Relaxed structures from a DFT study of interstitial B at the ⟨100⟩ edge dislocation in W (Im-3m)

They can include metastable forms and reference structures, such as a clean host or a free molecule. Learned potentials proposed many of the starting structures, and made any amorphous part.

The defect in the dipole's cell (BW588), relaxed in PBEsol with the first 378 atoms held:
589
Lattice="33.445 0 0 0.0809 31.2054 2.2307 0 0 8.9226" pbc="T T T"
W 2.45 0.112 2.232
W 5.795 0.27 2.232
W 12.425 0.322 2.232
W 9.115 0.389 2.233
W 30.802 2.045 2.232
W 0.664 2.185 2.232
W 3.999 2.333 2.232
W 14.274 2.309 2.232
W 7.396 2.539 2.232
W 10.779 2.627 2.232
W 22.636 4.068 2.231
W 25.859 4.076 2.231
W 19.402 4.161 2.232
W 29.096 4.163 2.231
W 16.137 4.323 2.232
W 32.348 4.284 2.231
W 2.171 4.414 2.232
W 12.809 4.541 2.233
W 5.481 4.56 2.232
W 8.957 4.834 2.232
W 21.084 6.326 2.231
W 24.266 6.288 2.231
W 27.449 6.329 2.231
W 17.896 6.437 2.232
W 30.641 6.422 2.231
W 0.392 6.541 2.232
W 14.69 6.59 2.232
W 3.595 6.667 2.232
W 11.393 6.681 2.233
W 6.807 6.814 2.232
W 22.718 8.534 2.231
W 25.854 8.534 2.232
W 19.59 8.608 2.232
W 28.993 8.598 2.231
W 16.487 8.743 2.232
W 32.126 8.707 2.232
W 1.792 8.837 2.232
W 13.454 8.913 2.232
W 4.85 8.987 2.232
W 7.802 9.185 2.233
W 10.563 9.183 2.232
W 21.205 10.814 2.231
W 24.3 10.77 2.231
W 27.401 10.803 2.231
W 18.135 10.932 2.232
W 30.495 10.9 2.231
W 0.12 11.032 2.232
W 15.109 11.109 2.232
W 3.159 11.185 2.232
W 12.132 11.34 2.232
W 6.156 11.366 2.233
W 9.147 11.52 2.232
W 25.846 13.027 2.231
W 19.71 13.134 2.232
W 28.918 13.105 2.231
W 31.969 13.237 2.232
W 16.683 13.304 2.232
W 1.557 13.392 2.232
W 13.679 13.516 2.232
W 4.576 13.559 2.232
W 7.603 13.698 2.233
W 10.657 13.694 2.232
W 30.408 15.446 2.232
W 33.437 15.603 2.232
W 15.21 15.702 2.232
W 3.022 15.76 2.233
W 6.063 15.893 2.233
W 9.124 15.944 2.233
W 12.184 15.875 2.233
W 31.872 17.814 2.232
W 1.46 17.969 2.232
W 4.512 18.101 2.233
W 7.584 18.179 2.233
W 10.661 18.172 2.233
W 33.31 20.174 2.232
W 2.935 20.306 2.233
W 6.028 20.403 2.233
W 9.13 20.437 2.233
W 12.224 20.392 2.233
W 1.303 22.499 2.233
W 4.436 22.608 2.233
W 7.576 22.673 2.232
W 10.712 22.672 2.233
W 2.789 24.784 2.233
W 5.981 24.877 2.233
W 9.164 24.918 2.233
W 1.082 26.922 2.233
W 4.334 27.044 2.233
W 7.571 27.131 2.233
W 10.794 27.138 2.233
W 32.765 29.021 2.232
W 2.628 29.161 2.232
W 5.926 29.295 2.233
W 12.462 29.318 2.232
W 9.198 29.371 2.233
W 0.782 0.036 4.463
W 4.119 0.189 4.463
W 14.101 0.205 4.463
W 7.46 0.346 4.463
W 10.766 0.388 4.463
W 29.15 1.976 4.462
W 32.454 2.115 4.462
W 15.971 2.182 4.463
W 2.324 2.257 4.463
W 5.684 2.424 4.463
W 12.457 2.529 4.462
W 9.075 2.605 4.463
W 21.022 4.102 4.462
W 24.245 4.059 4.462
W 27.475 4.113 4.462
W 17.77 4.238 4.462
W 30.719 4.221 4.462
W 0.532 4.348 4.462
W 14.488 4.428 4.463
W 3.808 4.481 4.462
W 7.179 4.674 4.463
W 10.594 4.912 4.462
W 22.674 6.297 4.462
W 25.855 6.3 4.462
W 19.489 6.374 4.462
W 29.042 6.37 4.462
W 16.29 6.512 4.463
W 32.237 6.48 4.462
W 1.988 6.603 4.462
W 5.187 6.731 4.463
W 13.061 6.655 4.463
W 8.479 6.904 4.462
W 24.284 8.525 4.462
W 21.151 8.563 4.462
W 27.423 8.559 4.462
W 30.56 8.65 4.462
W 18.032 8.67 4.462
W 0.24 8.77 4.463
W 14.951 8.826 4.463
W 3.329 8.908 4.463
W 11.968 9.009 4.462
W 6.335 9.067 4.464
W 9.197 9.36 4.463
W 22.75 10.782 4.462
W 25.85 10.777 4.462
W 28.95 10.845 4.462
W 19.666 10.865 4.462
W 16.614 11.014 4.463
W 32.033 10.962 4.462
W 1.644 11.107 4.463
W 13.614 11.212 4.463
W 4.661 11.273 4.463
W 7.637 11.475 4.463
W 10.658 11.481 4.463
W 24.307 13.019 4.462
W 27.384 13.057 4.462
W 18.192 13.211 4.462
W 30.446 13.166 4.462
W 0.043 13.313 4.463
W 15.179 13.408 4.463
W 3.068 13.475 4.463
W 6.085 13.639 4.463
W 12.176 13.619 4.463
W 9.13 13.722 4.463
W 31.923 15.524 4.463
W 1.507 15.683 4.463
W 4.54 15.831 4.463
W 13.7 15.797 4.463
W 7.59 15.933 4.464
W 10.656 15.926 4.463
W 33.387 17.894 4.463
W 2.984 18.04 4.463
W 12.194 18.133 4.463
W 6.046 18.15 4.464
W 9.123 18.187 4.464
W 1.396 20.244 4.463
W 4.48 20.361 4.463
W 7.579 20.429 4.463
W 10.68 20.424 4.464
W 2.869 22.557 4.463
W 6.007 22.647 4.463
W 9.146 22.681 4.463
W 1.193 24.726 4.463
W 4.387 24.836 4.464
W 7.574 24.906 4.463
W 10.756 24.91 4.463
W 2.711 26.986 4.463
W 5.955 27.093 4.463
W 9.185 27.148 4.463
W 0.975 29.091 4.463
W 4.28 29.231 4.463
W 7.566 29.345 4.463
W 10.829 29.363 4.463
W 32.647 31.17 4.463
W 2.45 0.112 6.693
W 5.795 0.27 6.694
W 12.425 0.322 6.694
W 9.115 0.389 6.694
W 30.802 2.045 6.693
W 0.664 2.185 6.693
W 3.999 2.333 6.693
W 14.274 2.309 6.694
W 7.396 2.539 6.694
W 10.779 2.627 6.694
W 22.636 4.068 6.693
W 25.859 4.076 6.693
W 19.402 4.161 6.693
W 29.096 4.163 6.693
W 16.137 4.323 6.693
W 32.348 4.284 6.693
W 2.171 4.414 6.693
W 12.809 4.541 6.694
W 5.481 4.56 6.694
W 8.957 4.834 6.694
W 21.084 6.326 6.693
W 24.266 6.288 6.693
W 27.449 6.329 6.693
W 17.896 6.437 6.693
W 30.641 6.422 6.693
W 0.392 6.541 6.693
W 14.69 6.59 6.693
W 3.595 6.667 6.693
W 11.393 6.681 6.694
W 6.807 6.814 6.693
W 22.718 8.534 6.693
W 25.854 8.534 6.693
W 19.59 8.608 6.693
W 28.993 8.598 6.693
W 16.487 8.743 6.693
W 32.126 8.707 6.693
W 1.792 8.837 6.693
W 13.454 8.913 6.693
W 4.85 8.987 6.694
W 7.802 9.185 6.694
W 10.563 9.183 6.694
W 21.205 10.814 6.693
W 24.3 10.77 6.692
W 27.401 10.803 6.693
W 18.135 10.932 6.693
W 30.495 10.9 6.693
W 0.12 11.032 6.693
W 15.109 11.109 6.693
W 3.159 11.185 6.693
W 12.132 11.34 6.693
W 6.156 11.366 6.694
W 9.147 11.52 6.694
W 25.846 13.027 6.693
W 19.71 13.134 6.693
W 28.918 13.105 6.693
W 31.969 13.237 6.693
W 16.683 13.304 6.693
W 1.557 13.392 6.693
W 13.679 13.516 6.694
W 4.576 13.559 6.694
W 7.603 13.698 6.694
W 10.657 13.694 6.694
W 30.408 15.446 6.693
W 33.437 15.603 6.694
W 15.21 15.702 6.693
W 3.022 15.76 6.694
W 6.063 15.893 6.694
W 9.124 15.944 6.694
W 12.184 15.875 6.694
W 31.872 17.814 6.693
W 1.46 17.969 6.694
W 4.512 18.101 6.694
W 7.584 18.179 6.694
W 10.661 18.172 6.694
W 33.31 20.174 6.694
W 2.935 20.306 6.694
W 6.028 20.403 6.694
W 9.13 20.437 6.694
W 12.224 20.392 6.694
W 1.303 22.499 6.694
W 4.436 22.608 6.694
W 7.576 22.673 6.694
W 10.712 22.672 6.694
W 2.789 24.784 6.694
W 5.981 24.877 6.694
W 9.164 24.918 6.694
W 1.082 26.922 6.694
W 4.334 27.044 6.694
W 7.571 27.131 6.694
W 10.794 27.138 6.694
W 32.765 29.021 6.693
W 2.628 29.161 6.694
W 5.926 29.295 6.694
W 12.462 29.318 6.694
W 9.198 29.371 6.694
W 0.782 0.036 8.924
W 4.119 0.189 8.924
W 14.101 0.205 8.925
W 7.46 0.346 8.925
W 10.766 0.388 8.925
W 29.15 1.976 8.924
W 32.454 2.115 8.924
W 15.971 2.182 8.924
W 2.324 2.257 8.924
W 5.684 2.424 8.925
W 12.457 2.529 8.924
W 9.075 2.605 8.925
W 21.022 4.102 8.924
W 24.245 4.059 8.924
W 27.475 4.113 8.924
W 17.77 4.238 8.924
W 30.719 4.221 8.924
W 0.532 4.348 8.924
W 14.488 4.428 8.925
W 3.808 4.481 8.924
W 7.179 4.674 8.924
W 10.594 4.912 8.924
W 22.674 6.297 8.924
W 25.855 6.3 8.924
W 19.489 6.374 8.924
W 29.042 6.37 8.923
W 16.29 6.512 8.924
W 32.237 6.48 8.924
W 1.988 6.603 8.924
W 5.187 6.731 8.925
W 13.061 6.655 8.925
W 8.479 6.904 8.924
W 24.284 8.525 8.924
W 21.151 8.563 8.924
W 27.423 8.559 8.924
W 30.56 8.65 8.924
W 18.032 8.67 8.924
W 0.24 8.77 8.924
W 14.951 8.826 8.924
W 3.329 8.908 8.924
W 11.968 9.009 8.924
W 6.335 9.067 8.925
W 9.196 9.36 8.925
W 22.75 10.782 8.924
W 25.85 10.777 8.924
W 28.95 10.845 8.924
W 19.666 10.865 8.924
W 16.614 11.014 8.925
W 32.033 10.962 8.924
W 1.644 11.107 8.925
W 13.614 11.212 8.924
W 4.661 11.273 8.925
W 7.637 11.475 8.925
W 10.658 11.481 8.925
W 24.307 13.019 8.924
W 27.384 13.057 8.924
W 18.192 13.211 8.924
W 30.446 13.166 8.924
W 0.043 13.313 8.925
W 15.179 13.408 8.924
W 3.068 13.475 8.924
W 6.085 13.639 8.925
W 12.176 13.619 8.925
W 9.13 13.722 8.925
W 31.923 15.524 8.924
W 1.507 15.683 8.924
W 4.54 15.831 8.924
W 13.7 15.797 8.924
W 7.59 15.933 8.924
W 10.656 15.926 8.924
W 33.387 17.894 8.923
W 2.984 18.04 8.924
W 12.194 18.133 8.924
W 6.046 18.15 8.924
W 9.123 18.187 8.924
W 1.396 20.244 8.924
W 4.48 20.361 8.924
W 7.579 20.429 8.924
W 10.68 20.424 8.924
W 2.869 22.557 8.924
W 6.007 22.647 8.924
W 9.146 22.681 8.924
W 1.193 24.726 8.924
W 4.387 24.836 8.924
W 7.574 24.906 8.924
W 10.756 24.91 8.924
W 2.711 26.986 8.924
W 5.955 27.093 8.924
W 9.185 27.148 8.924
W 0.975 29.091 8.924
W 4.28 29.231 8.924
W 7.566 29.345 8.924
W 10.829 29.363 8.924
W 32.647 31.17 8.924
W 15.82 0.066 2.232
W 24.231 1.834 2.231
W 20.969 1.884 2.232
W 27.504 1.914 2.231
W 17.66 2.067 2.232
W 22.769 13.035 2.231
W 21.247 15.332 2.231
W 24.306 15.265 2.231
W 27.366 15.316 2.231
W 18.219 15.5 2.231
W 22.772 17.518 2.231
W 25.824 17.516 2.231
W 28.851 17.649 2.232
W 19.748 17.683 2.229
W 16.742 17.897 2.232
W 13.717 18.071 2.232
W 24.277 19.701 2.238
W 27.269 19.846 2.232
W 21.288 19.86 2.235
W 30.27 20.021 2.232
W 18.31 20.088 2.229
W 15.289 20.273 2.232
W 22.846 22.034 2.228
W 25.627 22.027 2.234
W 28.584 22.219 2.232
W 19.95 22.282 2.223
W 31.641 22.368 2.232
W 16.931 22.462 2.231
W 13.834 22.599 2.232
W 26.655 24.396 2.227
W 22.015 24.524 2.177
W 29.849 24.538 2.231
W 18.731 24.614 2.233
W 33.043 24.665 2.232
W 15.527 24.769 2.232
W 12.343 24.881 2.232
W 24.54 26.388 2.225
W 20.608 26.671 2.233
W 27.972 26.652 2.23
W 31.266 26.793 2.232
W 17.289 26.883 2.233
W 14.025 27.046 2.232
W 22.665 28.556 2.243
W 26.053 28.681 2.229
W 19.149 28.897 2.231
W 29.441 28.88 2.232
W 15.769 29.139 2.232
W 24.317 30.816 2.232
W 21.009 30.876 2.23
W 27.64 30.942 2.231
W 17.608 31.142 2.232
W 30.984 31.098 2.232
W 22.601 1.84 4.462
W 25.863 1.864 4.462
W 19.318 1.966 4.462
W 21.236 13.073 4.462
W 22.774 15.281 4.462
W 25.839 15.276 4.462
W 19.729 15.405 4.462
W 28.889 15.376 4.462
W 16.713 15.597 4.462
W 24.299 17.489 4.462
W 21.252 17.581 4.462
W 27.341 17.573 4.462
W 30.361 17.732 4.463
W 18.244 17.786 4.462
W 15.234 17.992 4.463
W 22.771 19.721 4.462
W 25.786 19.74 4.462
W 19.787 19.95 4.463
W 28.767 19.936 4.463
W 31.786 20.099 4.463
W 16.804 20.188 4.462
W 13.759 20.34 4.463
W 24.208 21.9 4.462
W 21.387 22.102 4.463
W 27.092 22.141 4.462
W 30.104 22.298 4.463
W 18.456 22.371 4.463
W 33.192 22.435 4.463
W 15.389 22.536 4.463
W 12.276 22.644 4.463
B 22.773 23.864 4.455
W 25.05 24.313 4.464
W 20.38 24.532 4.461
W 28.272 24.475 4.463
W 31.451 24.602 4.463
W 17.136 24.694 4.462
W 13.938 24.834 4.462
W 22.958 26.172 4.46
W 26.307 26.564 4.462
W 29.637 26.729 4.463
W 18.93 26.777 4.461
W 32.903 26.859 4.463
W 15.655 26.969 4.463
W 12.406 27.105 4.463
W 24.373 28.605 4.461
W 20.976 28.67 4.462
W 27.765 28.794 4.462
W 17.455 29.023 4.462
W 31.111 28.953 4.463
W 14.112 29.238 4.463
W 22.667 30.809 4.462
W 25.977 30.868 4.462
W 19.331 30.997 4.462
W 29.318 31.024 4.462
W 15.82 0.065 6.694
W 24.231 1.833 6.692
W 20.969 1.884 6.693
W 27.504 1.914 6.693
W 17.66 2.067 6.693
W 22.77 13.035 6.693
W 21.247 15.331 6.693
W 24.306 15.265 6.693
W 27.366 15.316 6.693
W 18.219 15.5 6.694
W 22.772 17.518 6.694
W 25.824 17.516 6.693
W 28.851 17.649 6.693
W 19.748 17.683 6.696
W 16.742 17.897 6.693
W 13.717 18.071 6.693
W 24.277 19.701 6.687
W 27.269 19.846 6.693
W 21.288 19.86 6.69
W 30.27 20.021 6.693
W 18.309 20.087 6.696
W 15.289 20.273 6.694
W 22.847 22.032 6.697
W 25.627 22.027 6.69
W 28.583 22.219 6.694
W 19.95 22.282 6.702
W 31.641 22.368 6.694
W 16.931 22.462 6.694
W 13.834 22.599 6.694
W 26.654 24.396 6.699
W 22.017 24.523 6.738
W 29.849 24.539 6.696
W 18.731 24.614 6.69
W 33.043 24.665 6.694
W 15.528 24.77 6.693
W 12.343 24.881 6.693
W 24.539 26.389 6.698
W 20.609 26.671 6.688
W 27.971 26.652 6.695
W 31.266 26.793 6.693
W 17.289 26.883 6.691
W 14.025 27.046 6.693
W 22.665 28.556 6.68
W 26.053 28.681 6.695
W 19.15 28.897 6.692
W 29.441 28.88 6.694
W 15.769 29.139 6.693
W 24.317 30.816 6.692
W 21.009 30.876 6.694
W 27.64 30.942 6.694
W 17.608 31.141 6.693
W 30.984 31.098 6.694
W 22.6 1.84 8.923
W 25.863 1.863 8.923
W 19.318 1.966 8.924
W 21.236 13.073 8.924
W 22.774 15.282 8.924
W 25.838 15.276 8.923
W 19.73 15.407 8.924
W 28.888 15.376 8.924
W 16.714 15.601 8.924
W 24.297 17.494 8.923
W 21.253 17.59 8.923
W 27.341 17.571 8.923
W 30.36 17.733 8.924
W 18.247 17.795 8.924
W 15.235 17.994 8.924
W 22.769 19.741 8.924
W 25.785 19.743 8.924
W 28.766 19.935 8.924
W 19.808 19.989 8.924
W 31.785 20.099 8.924
W 16.807 20.189 8.924
W 13.76 20.341 8.924
W 24.226 21.87 8.924
W 27.095 22.144 8.923
W 21.442 22.19 8.924
W 30.105 22.297 8.924
W 18.461 22.379 8.923
W 33.192 22.435 8.924
W 15.389 22.537 8.924
W 12.276 22.644 8.924
W 24.963 24.319 8.925
W 28.26 24.474 8.924
W 20.351 24.554 8.921
W 31.448 24.602 8.924
W 17.129 24.695 8.923
W 13.936 24.835 8.924
W 22.872 26.26 8.923
W 26.281 26.539 8.924
W 29.634 26.729 8.924
W 18.932 26.782 8.922
W 32.902 26.858 8.924
W 15.656 26.97 8.924
W 12.406 27.105 8.924
W 24.366 28.608 8.923
W 20.987 28.667 8.923
W 27.759 28.79 8.923
W 17.455 29.026 8.923
W 31.111 28.952 8.924
W 14.111 29.238 8.924
W 22.666 30.808 8.923
W 25.973 30.866 8.923
W 19.332 30.997 8.923
W 29.315 31.022 8.924
